Relaxed structures from a DFT study of Ni on Ge's site at the 90° Shockley partial in Ge (Fd-3m)

They can include metastable forms and reference structures, such as a clean host or a free molecule. Learned potentials proposed many of the starting structures, and made any amorphous part.

The defect in the dipole's cell (Ge575Ni), relaxed in r2SCAN:
576
Lattice="19.6782 -19.7375 0.0104 21.9969 19.7375 -0.0297 0 0 16.0607" pbc="T T T"
Ge 20.504 -16.855 0.014
Ge 22.785 -16.017 0.015
Ge 15.735 -13.568 0.01
Ge 22.695 -13.559 0.012
Ge 18.053 -12.738 0.013
Ge 24.974 -12.692 0.013
Ge 11.008 -10.301 0.013
Ge 18.023 -10.27 0.011
Ge 24.949 -10.25 0.012
Ge 20.345 -9.45 0.011
Ge 20.374 -6.988 0.013
Ge 27.273 -6.993 0.008
Ge 15.733 -6.158 0.004
Ge 22.698 -6.165 0.012
Ge 8.613 -6.145 0.007
Ge 15.838 -3.687 0.003
Ge 22.821 -3.707 0
Ge 3.824 -2.877 0.017
Ge 18.213 -2.879 0
Ge 25.159 -2.884 -0.007
Ge 18.524 -0.426 0.009
Ge 1.125 0.415 0.028
Ge 35.523 2.812 -0.004
Ge 7.673 2.922 -0.003
Ge 21.153 2.869 -0.002
Ge 14.357 3.026 0.017
Ge 30.619 3.564 0.023
Ge 23.502 3.697 -0.007
Ge 37.825 3.703 -0.009
Ge 16.661 3.766 0.004
Ge 30.651 6.074 0.004
Ge 16.72 6.202 0.007
Ge 23.61 6.159 -0.006
Ge 32.997 6.927 -0.015
Ge 19.026 7.006 -0.002
Ge 25.953 6.966 -0.01
Ge 25.984 9.438 -0.009
Ge 12.155 9.474 -0.008
Ge 19.046 9.454 0.001
Ge 14.46 10.251 0.029
Ge 21.35 10.281 -0.01
Ge 28.316 10.256 0.004
Ge 21.312 12.738 -0.012
Ge 28.29 12.736 -0.008
Ge 16.719 13.505 -0.013
Ge 23.617 13.564 -0.016
Ge 23.517 16.025 -0.019
Ge 29.589 -6.213 0.066
Ge 29.621 -3.77 0.138
Ge 3.492 -0.412 0.079
Ge 7.949 0.452 0.072
Ge 14.438 12.68 0.068
Ge 31.927 -3.007 0.164
Ge 13.924 0.647 0.275
Ge 32.479 -0.659 0.669
Ge 11.604 0.653 1.306
Ge 34.787 -0.637 1.717
Ge 11.042 3.006 1.844
Ge 12.199 -6.082 1.943
Ge 12.236 -3.575 1.876
Ge 28.802 -0.446 1.936
Ge 24.339 0.402 1.93
Ge 8.715 7.067 1.946
Ge 17.045 -16.857 2.017
Ge 19.338 -16.016 2.022
Ge 19.234 -13.558 2.018
Ge 26.124 -13.527 2.004
Ge 14.505 -12.797 2.016
Ge 21.537 -12.732 2.017
Ge 14.503 -10.299 2.01
Ge 21.503 -10.274 2.016
Ge 28.377 -10.25 1.994
Ge 16.842 -9.463 2.02
Ge 30.693 -9.507 2.022
Ge 9.84 -9.44 2.022
Ge 23.806 -9.439 2.019
Ge 30.69 -7.095 2.049
Ge 16.875 -6.982 2.024
Ge 23.835 -6.988 2.019
Ge 9.845 -6.928 2.01
Ge 19.221 -6.17 2.022
Ge 26.145 -6.173 2.014
Ge 5.029 -3.689 2.032
Ge 19.334 -3.703 2.019
Ge 26.232 -3.719 2.017
Ge 35.226 -3.024 2.009
Ge 21.684 -2.875 2.005
Ge 7.352 -2.826 2.043
Ge 14.682 -2.811 1.989
Ge 21.968 -0.421 1.987
Ge 17.494 0.424 2.039
Ge 39.363 0.416 1.979
Ge 4.263 2.886 2.016
Ge 17.718 2.881 2.016
Ge 24.659 2.855 1.987
Ge 34.172 3.526 1.993
Ge 27.056 3.63 1.968
Ge 20.041 3.705 2.009
Ge 6.507 3.769 1.983
Ge 13.27 3.905 1.999
Ge 34.161 6.048 1.988
Ge 27.131 6.117 1.982
Ge 20.145 6.162 2.006
Ge 13.297 6.311 2.014
Ge 29.492 6.912 2.028
Ge 15.61 7.033 2.018
Ge 22.466 6.992 2
Ge 29.509 9.42 2.008
Ge 15.612 9.458 2.031
Ge 22.498 9.455 2.001
Ge 17.903 10.28 2.009
Ge 24.82 10.278 1.995
Ge 17.866 12.723 2.009
Ge 24.793 12.746 1.996
Ge 20.151 13.554 1.999
Ge 27.114 13.579 1.999
Ge 20.036 16.004 1.979
Ge 22.317 16.845 1.984
Ge 22.012 19.308 1.997
Ge 32.974 -6.289 2.112
Ge 28.533 -2.901 2.092
Ge 15.177 -0.377 2.087
Ge 4.667 0.434 2.088
Ge 31.712 2.754 2.102
Ge 32.968 -3.867 2.169
Ge 7.082 -0.354 2.197
Ge 31.099 0.347 2.399
Ge 11.741 -0.353 3.61
Ge 35.758 0.349 3.818
Ge 11.131 -2.763 3.911
Ge 38.172 -0.44 3.93
Ge 27.659 0.392 3.912
Ge 9.886 3.856 3.866
Ge 9.872 6.279 3.929
Ge 20.512 -16.852 4.03
Ge 22.79 -16.01 4.032
Ge 15.728 -13.585 4.018
Ge 22.69 -13.559 4.026
Ge 18.048 -12.75 4.023
Ge 24.977 -12.727 4.022
Ge 11.008 -10.305 4.025
Ge 18.023 -10.283 4.023
Ge 24.94 -10.283 4.022
Ge 20.344 -9.46 4.023
Ge 27.232 -9.465 4.008
Ge 13.337 -9.429 4.008
Ge 20.378 -6.998 4.023
Ge 27.234 -7.038 4.021
Ge 13.353 -6.923 3.987
Ge 29.544 -6.311 4.039
Ge 22.697 -6.167 4.023
Ge 8.682 -6.056 4.029
Ge 15.716 -6.128 4.03
Ge 29.577 -3.908 4.027
Ge 36.342 -3.777 4.04
Ge 22.797 -3.709 4.015
Ge 15.795 -3.646 4.036
Ge 8.669 -3.533 4.023
Ge 3.789 -2.889 4.029
Ge 18.193 -2.862 4.032
Ge 25.113 -2.883 4.012
Ge 3.472 -0.424 4.036
Ge 25.348 -0.426 3.978
Ge 1.145 0.422 4.007
Ge 20.875 0.415 4.031
Ge 28.162 2.818 4.022
Ge 35.487 2.821 3.973
Ge 14.29 2.921 3.989
Ge 21.166 2.87 4.012
Ge 7.621 3.018 4.017
Ge 16.607 3.711 4.021
Ge 23.516 3.696 3.997
Ge 37.809 3.683 3.985
Ge 16.698 6.164 4.024
Ge 23.622 6.164 4.001
Ge 33 6.921 4.006
Ge 19.008 6.983 4.014
Ge 25.967 6.976 3.989
Ge 12.161 7.07 4.025
Ge 19.034 9.435 4.013
Ge 12.157 9.485 4.039
Ge 26.002 9.457 3.996
Ge 14.469 10.24 4.048
Ge 21.338 10.268 4.011
Ge 28.342 10.29 4.008
Ge 21.304 12.726 4.008
Ge 28.338 12.789 4.002
Ge 16.72 13.519 4.028
Ge 23.606 13.55 4.003
Ge 23.49 16.008 3.996
Ge 18.903 16.846 3.995
Ge 18.503 -0.409 4.087
Ge 14.034 0.455 4.068
Ge 30.609 3.571 4.136
Ge 30.646 6.076 4.073
Ge 14.452 12.66 4.083
Ge 31.803 -3.009 4.178
Ge 8.049 0.629 4.302
Ge 31.237 -0.655 4.701
Ge 10.359 0.643 5.345
Ge 28.913 -0.634 5.715
Ge 34.891 -0.454 5.942
Ge 39.346 0.408 5.937
Ge 10.921 2.986 5.876
Ge 17.017 -16.865 6.029
Ge 19.32 -16.028 6.035
Ge 19.224 -13.568 6.035
Ge 26.123 -13.508 6.044
Ge 14.554 -12.742 6.026
Ge 21.529 -12.741 6.035
Ge 14.529 -10.263 6.014
Ge 21.494 -10.283 6.034
Ge 28.385 -10.255 6.012
Ge 23.797 -9.454 6.028
Ge 9.839 -9.445 6.034
Ge 16.863 -9.445 6.028
Ge 16.895 -6.975 6.026
Ge 23.82 -7.007 6.032
Ge 9.844 -6.938 6.033
Ge 19.239 -6.165 6.03
Ge 26.125 -6.202 6.028
Ge 12.193 -6.09 6.01
Ge 26.181 -3.765 6.019
Ge 5.011 -3.711 6.026
Ge 19.352 -3.704 6.03
Ge 12.224 -3.586 5.986
Ge 28.475 -3.008 5.96
Ge 21.701 -2.873 6.031
Ge 35.175 -2.922 6.021
Ge 7.314 -2.823 6.019
Ge 21.988 -0.42 6.032
Ge 24.321 0.423 6.01
Ge 4.27 2.9 6.029
Ge 17.706 2.874 6.031
Ge 24.635 2.875 6.016
Ge 20.039 3.696 6.019
Ge 27.004 3.696 6.005
Ge 34.314 3.662 6.018
Ge 6.519 3.795 6.045
Ge 13.228 3.755 6.009
Ge 34.232 6.139 6.01
Ge 13.262 6.205 6.026
Ge 20.144 6.158 6.02
Ge 27.109 6.161 6.011
Ge 15.574 6.989 6.034
Ge 22.469 6.98 6.013
Ge 29.467 6.96 6.046
Ge 8.731 7.051 5.963
Ge 22.499 9.443 6.014
Ge 29.499 9.449 6.025
Ge 17.894 10.247 6.025
Ge 24.823 10.259 6.011
Ge 17.867 12.69 6.022
Ge 24.789 12.729 6.008
Ge 20.146 13.554 6.015
Ge 27.107 13.559 6.009
Ge 20.046 16.012 6.014
Ge 22.329 16.85 6.011
Ge 22.034 19.318 5.98
Ge 30.684 -9.458 6.051
Ge 30.679 -7.04 6.071
Ge 32.979 -6.271 6.091
Ge 32.964 -3.85 6.13
Ge 14.638 -2.812 6.07
Ge 6.802 -0.383 6.131
Ge 4.498 0.432 6.067
Ge 17.323 0.429 6.098
Ge 31.991 2.796 6.124
Ge 15.593 9.426 6.052
Ge 14.896 -0.342 6.205
Ge 32.611 0.382 6.417
Ge 10.228 -0.387 7.623
Ge 27.947 0.366 7.807
Ge 10.852 -2.801 7.918
Ge 25.531 -0.43 7.948
Ge 36.036 0.378 7.918
Ge 9.889 3.849 7.917
Ge 20.505 -16.854 8.044
Ge 22.786 -16.015 8.044
Ge 15.738 -13.564 8.04
Ge 22.697 -13.556 8.042
Ge 18.056 -12.734 8.044
Ge 24.975 -12.686 8.041
Ge 11.01 -10.297 8.043
Ge 18.026 -10.266 8.042
Ge 24.952 -10.244 8.039
Ge 13.347 -9.454 8.023
Ge 20.35 -9.446 8.042
Ge 27.251 -9.42 8.017
Ge 13.379 -6.964 8.001
Ge 20.384 -6.983 8.044
Ge 27.278 -6.98 8.036
Ge 15.734 -6.157 8.035
Ge 22.712 -6.157 8.043
Ge 8.613 -6.145 8.038
Ge 36.294 -3.795 8.023
Ge 8.528 -3.668 8.028
Ge 15.84 -3.687 8.037
Ge 22.833 -3.698 8.043
Ge 29.605 -3.72 7.972
Ge 18.216 -2.879 8.038
Ge 25.175 -2.876 8.044
Ge 18.525 -0.426 8.041
Ge 38.338 -0.436 7.982
Ge 20.86 0.416 8.021
Ge 28.21 2.824 7.965
Ge 35.526 2.817 8.027
Ge 7.673 2.924 8.029
Ge 21.155 2.868 8.031
Ge 23.503 3.697 8.029
Ge 37.828 3.706 8.022
Ge 16.662 3.766 8.037
Ge 30.654 6.084 8.038
Ge 16.722 6.202 8.042
Ge 23.611 6.159 8.027
Ge 9.864 6.273 7.974
Ge 33.001 6.934 8.014
Ge 19.028 7.006 8.03
Ge 25.954 6.966 8.029
Ge 12.154 7.069 8.031
Ge 25.984 9.437 8.026
Ge 19.047 9.453 8.034
Ge 21.351 10.28 8.023
Ge 28.317 10.257 8.036
Ge 21.313 12.738 8.022
Ge 28.29 12.737 8.024
Ge 16.714 13.509 8.019
Ge 23.618 13.562 8.018
Ge 23.519 16.024 8.017
Ge 18.873 16.833 8.021
Ge 29.581 -6.164 8.067
Ge 3.825 -2.877 8.051
Ge 3.493 -0.412 8.112
Ge 1.126 0.416 8.059
Ge 7.949 0.453 8.104
Ge 14.358 3.025 8.052
Ge 30.626 3.58 8.059
Ge 12.143 9.501 8.052
Ge 14.456 10.255 8.059
Ge 14.43 12.683 8.089
Ge 31.924 -2.998 8.163
Ge 13.926 0.646 8.308
Ge 32.478 -0.65 8.69
Ge 11.604 0.653 9.337
Ge 34.78 -0.629 9.744
Ge 12.235 -3.577 9.907
Ge 28.808 -0.452 9.921
Ge 11.042 3.006 9.876
Ge 17.048 -16.853 10.049
Ge 19.238 -13.553 10.049
Ge 26.127 -13.514 10.034
Ge 14.506 -12.796 10.046
Ge 21.542 -12.725 10.047
Ge 14.504 -10.298 10.04
Ge 21.512 -10.267 10.047
Ge 28.378 -10.229 10.024
Ge 23.817 -9.426 10.048
Ge 9.845 -6.929 10.042
Ge 12.199 -6.083 9.974
Ge 26.165 -6.143 10.046
Ge 26.342 -3.697 10.043
Ge 21.699 -2.879 10.047
Ge 28.715 -2.926 10.042
Ge 14.681 -2.814 10.02
Ge 21.975 -0.423 10.019
Ge 24.348 0.397 9.964
Ge 39.366 0.42 10.012
Ge 24.662 2.85 10.022
Ge 4.266 2.892 10.045
Ge 17.72 2.88 10.048
Ge 34.175 3.527 10.023
Ge 27.062 3.622 10.016
Ge 20.043 3.704 10.041
Ge 6.51 3.778 10.013
Ge 13.27 3.905 10.032
Ge 27.133 6.111 10.025
Ge 34.161 6.05 10.018
Ge 20.147 6.161 10.038
Ge 13.297 6.313 10.048
Ge 15.608 7.039 10.049
Ge 22.467 6.992 10.033
Ge 8.718 7.082 9.977
Ge 29.508 9.421 10.041
Ge 22.5 9.454 10.033
Ge 17.902 10.281 10.04
Ge 24.822 10.276 10.03
Ge 17.86 12.725 10.04
Ge 24.795 12.744 10.029
Ge 20.148 13.554 10.03
Ge 27.115 13.579 10.031
Ge 20.041 16.005 10.021
Ge 22.322 16.848 10.022
Ge 22.015 19.312 10.031
Ge 19.342 -16.011 10.053
Ge 16.843 -9.462 10.051
Ge 9.839 -9.441 10.053
Ge 30.666 -9.415 10.072
Ge 16.879 -6.981 10.054
Ge 23.854 -6.976 10.051
Ge 30.631 -6.964 10.128
Ge 32.957 -6.286 10.126
Ge 19.226 -6.169 10.052
Ge 5.032 -3.689 10.064
Ge 19.344 -3.702 10.056
Ge 35.169 -3.021 10.053
Ge 7.354 -2.825 10.073
Ge 15.179 -0.381 10.118
Ge 4.669 0.438 10.118
Ge 17.494 0.423 10.071
Ge 31.719 2.748 10.133
Ge 29.492 6.914 10.062
Ge 15.608 9.466 10.062
Ge 32.885 -3.873 10.206
Ge 7.083 -0.353 10.228
Ge 31.086 0.341 10.419
Ge 11.741 -0.354 11.64
Ge 35.753 0.35 11.846
Ge 11.13 -2.763 11.941
Ge 27.68 0.32 11.937
Ge 9.886 3.861 11.897
Ge 15.727 -13.585 12.049
Ge 13.336 -9.431 12.038
Ge 27.268 -9.411 12.04
Ge 13.353 -6.925 12.017
Ge 22.843 -3.711 12.046
Ni 29.371 -3.734 12.04
Ge 25.183 -2.905 12.04
Ge 25.358 -0.446 12.008
Ge 38.167 -0.437 11.959
Ge 1.149 0.43 12.039
Ge 35.487 2.821 12.004
Ge 14.293 2.915 12.015
Ge 21.168 2.868 12.043
Ge 7.621 3.022 12.047
Ge 16.607 3.713 12.05
Ge 23.518 3.693 12.029
Ge 37.81 3.684 12.016
Ge 23.623 6.161 12.034
Ge 9.872 6.286 11.959
Ge 32.998 6.916 12.037
Ge 19.009 6.984 12.043
Ge 25.97 6.971 12.026
Ge 12.155 7.088 12.049
Ge 19.035 9.436 12.042
Ge 26.003 9.453 12.031
Ge 21.339 10.269 12.041
Ge 28.341 10.29 12.04
Ge 21.304 12.727 12.037
Ge 28.338 12.789 12.033
Ge 23.607 13.552 12.033
Ge 23.498 16.01 12.027
Ge 18.882 16.848 12.024
Ge 20.519 -16.842 12.06
Ge 22.799 -15.998 12.063
Ge 22.702 -13.542 12.056
Ge 18.049 -12.75 12.054
Ge 24.993 -12.701 12.052
Ge 11.008 -10.309 12.056
Ge 18.024 -10.282 12.053
Ge 24.964 -10.245 12.053
Ge 20.347 -9.458 12.053
Ge 20.383 -6.996 12.052
Ge 27.286 -6.958 12.06
Ge 22.705 -6.166 12.053
Ge 8.682 -6.057 12.06
Ge 15.716 -6.13 12.059
Ge 36.31 -3.777 12.068
Ge 15.794 -3.647 12.066
Ge 8.669 -3.534 12.053
Ge 3.796 -2.886 12.06
Ge 18.192 -2.864 12.061
Ge 3.475 -0.421 12.066
Ge 18.506 -0.411 12.117
Ge 20.879 0.413 12.061
Ge 14.035 0.451 12.097
Ge 28.176 2.768 12.061
Ge 30.645 6.069 12.102
Ge 16.699 6.166 12.053
Ge 12.145 9.514 12.059
Ge 14.463 10.254 12.077
Ge 14.432 12.676 12.11
Ge 16.707 13.519 12.056
Ge 29.56 -6.002 12.152
Ge 31.567 -3.136 12.193
Ge 30.609 3.559 12.165
Ge 8.05 0.632 12.331
Ge 31.206 -0.721 12.702
Ge 10.36 0.644 13.374
Ge 28.905 -0.795 13.72
Ge 10.922 2.987 13.904
Ge 14.525 -10.269 14.044
Ge 28.386 -10.246 14.042
Ge 12.192 -6.092 14.04
Ge 12.222 -3.587 14.016
Ge 21.708 -2.879 14.048
Ge 35.111 -2.929 14.029
Ge 7.316 -2.821 14.049
Ge 34.881 -0.459 13.967
Ge 24.326 0.411 14.036
Ge 39.345 0.408 13.966
Ge 24.638 2.864 14.046
Ge 34.304 3.642 14.049
Ge 20.038 3.696 14.047
Ge 27.014 3.663 14.037
Ge 13.23 3.753 14.03
Ge 27.115 6.139 14.042
Ge 34.224 6.125 14.041
Ge 13.264 6.201 14.04
Ge 20.143 6.158 14.049
Ge 22.468 6.981 14.042
Ge 8.732 7.056 13.993
Ge 22.499 9.444 14.044
Ge 24.821 10.262 14.04
Ge 17.864 12.69 14.046
Ge 24.789 12.731 14.037
Ge 20.144 13.555 14.041
Ge 27.107 13.56 14.039
Ge 20.045 16.013 14.033
Ge 22.329 16.853 14.034
Ge 22.034 19.322 14.007
Ge 17.017 -16.865 14.059
Ge 19.32 -16.029 14.065
Ge 19.223 -13.569 14.065
Ge 26.124 -13.502 14.074
Ge 14.548 -12.751 14.056
Ge 21.528 -12.743 14.065
Ge 21.492 -10.288 14.064
Ge 23.796 -9.462 14.06
Ge 9.838 -9.448 14.065
Ge 16.859 -9.45 14.057
Ge 30.677 -9.438 14.071
Ge 16.892 -6.978 14.055
Ge 23.806 -7.02 14.066
Ge 30.663 -7.005 14.088
Ge 9.844 -6.94 14.063
Ge 32.974 -6.275 14.141
Ge 19.236 -6.168 14.058
Ge 26.108 -6.219 14.063
Ge 32.871 -3.857 14.136
Ge 26.236 -3.796 14.061
Ge 5.014 -3.71 14.056
Ge 19.355 -3.707 14.053
Ge 28.613 -3.232 14.095
Ge 14.635 -2.813 14.098
Ge 21.991 -0.425 14.061
Ge 4.5 0.435 14.097
Ge 17.323 0.429 14.126
Ge 31.978 2.764 14.147
Ge 4.271 2.904 14.059
Ge 17.706 2.874 14.059
Ge 6.521 3.799 14.075
Ge 15.574 6.992 14.061
Ge 29.466 6.952 14.076
Ge 15.592 9.432 14.078
Ge 29.498 9.444 14.055
Ge 17.894 10.248 14.051
Ge 6.803 -0.381 14.159
Ge 14.896 -0.344 14.235
Ge 32.59 0.332 14.428
Ge 10.228 -0.386 15.652
Ge 27.948 0.286 15.831
Ge 10.852 -2.801 15.947
Ge 36.029 0.372 15.945
Ge 9.889 3.847 15.945
Ge 13.378 -6.966 16.031
Ge 36.285 -3.8 16.02
Ge 25.521 -0.443 15.984
Ge 38.334 -0.438 16.007
Ge 20.859 0.416 16.045
Ge 28.214 2.774 15.994
Ge 9.864 6.27 16.002
Ge 12.16 7.049 16.042
Ge 18.866 16.831 16.029
Ge 13.345 -9.457 16.054
Ge 27.249 -9.431 16.053
Ge 8.528 -3.667 16.058
